Relaxed point defects in InLi3V2O8 (P4332)

Each is one defect in a periodic cell, named by the atoms that it adds and removes. Nearby atoms may have rearranged, and its site needn't be the most stable one. Unless it was free, the lattice is the bulk crystal's, which may come from another functional.

One O vacancy (In8Li24O63V16), relaxed in r2SCAN:
111
Lattice="-8.3575 -8.3575 0 0 8.3575 8.3575 -8.3575 0 -8.3575" pbc="T T T"
V -12.555 -4.2 -8.354
V -14.562 -6.346 -6.314
V -10.445 -2.069 -6.279
Li -13.597 -3.332 -5.374
O -13.666 -5.404 -5.273
O -11.458 -3.09 -5.294
O -9.479 -1.046 -5.275
In -7.274 -0.646 -5.255
Li -11.619 -5.393 -5.203
Li -9.743 1 -5.005
V -8.343 -4.054 -4.207
V -8.329 4.108 -4.18
Li -13.724 -5.262 -3.254
O -9.36 -3.093 -3.154
O -11.558 -0.967 -3.181
O -5.162 0.986 -3.19
O -7.367 3.12 -3.209
O -11.455 -5.268 -3.11
O -13.645 -3.13 -3.113
In -11.498 -3.12 -3.145
O -7.256 -1.033 -3.054
O -9.488 1.081 -3.059
Li -9.362 -0.965 -3.008
Li -7.562 1.139 -2.875
V -10.43 -6.242 -2.102
V -14.626 -2.117 -2.091
V -6.255 -2.068 -2.095
V -10.459 2.068 -2.09
Li -7.32 -5.047 -1.261
Li -7.281 3.301 -1.158
O -9.418 -5.231 -1.109
Li -9.234 -2.985 -1.059
O -7.226 -3.046 -1.126
O -13.603 -1.123 -1.095
O -5.233 -1.1 -1.064
In -13.593 1.022 -1.084
O -11.445 1.062 -1.079
O -3.051 1.104 -1.086
O -9.447 3.072 -1.106
O -7.236 5.281 -1.109
O -11.535 -3.172 -0.986
O -9.324 -0.963 -0.956
O -7.361 1.017 -0.958
In -5.202 1.04 -1.034
O -5.193 3.185 -1.017
Li -9.227 5.392 -1.041
Li -11.329 -1.054 -0.887
Li -2.981 -1.062 -0.903
V -8.364 -0.004 0.031
V -4.188 4.178 0.004
Li -7.177 -3.119 0.88
O -7.343 7.379 0.918
In -9.412 -5.251 1.039
O -5.173 -3.239 0.981
Li -13.393 -1.243 1.028
Li -5.061 -1.238 1.041
O -7.353 -1.026 1.003
O -9.374 0.992 1.036
O -0.992 0.973 1.009
O -11.565 3.152 1.018
In -9.418 3.156 1.043
O -3.197 3.16 1.012
O -5.156 5.142 0.976
Li -7.216 5.296 0.972
O -7.248 -5.367 1.111
O -9.399 -3.109 1.085
O -11.394 -1.155 1.118
O -3.071 -1.109 1.103
O -13.558 1.017 1.073
O -5.272 1.1 1.113
O -7.271 3.118 1.082
O -9.43 5.303 1.054
Li -11.457 0.85 1.213
Li -3.146 0.88 1.194
V -10.427 -2.125 2.093
V -6.293 2.104 2.095
Li -5.318 5.155 3.044
O -9.457 -1.11 3.111
In -7.318 -1.068 3.149
O -7.305 1.098 3.099
Li -3.365 3.004 3.086
O -5.34 3.093 3.062
O -3.074 5.216 3.075
O -7.335 -3.237 3.173
O -5.183 -1.033 3.156
O -11.51 0.971 3.217
O -3.271 0.989 3.184
O -0.958 3.075 3.185
O -9.345 3.257 3.181
O -7.373 5.347 3.179
O -5.09 7.355 3.186
Li -9.51 1.075 3.272
V -12.468 -0.009 4.198
V -4.217 -0.001 4.162
O -5.235 1.012 5.137
Li -5.394 3.179 5.066
O -7.378 3.302 5.108
Li -7.469 1.288 5.17
O -0.966 5.109 5.18
In -3.115 5.204 5.227
O -5.261 5.28 5.244
O -3.111 7.348 5.219
O -7.283 -1.11 5.287
O -9.461 1.149 5.282
O -3.111 3.051 5.255
Li -9.41 -0.853 5.376
O -7.377 1.03 7.297
O -5.204 3.173 7.34
O -0.988 7.375 7.349
O -3.18 5.161 7.379
V -8.367 0.004 8.3
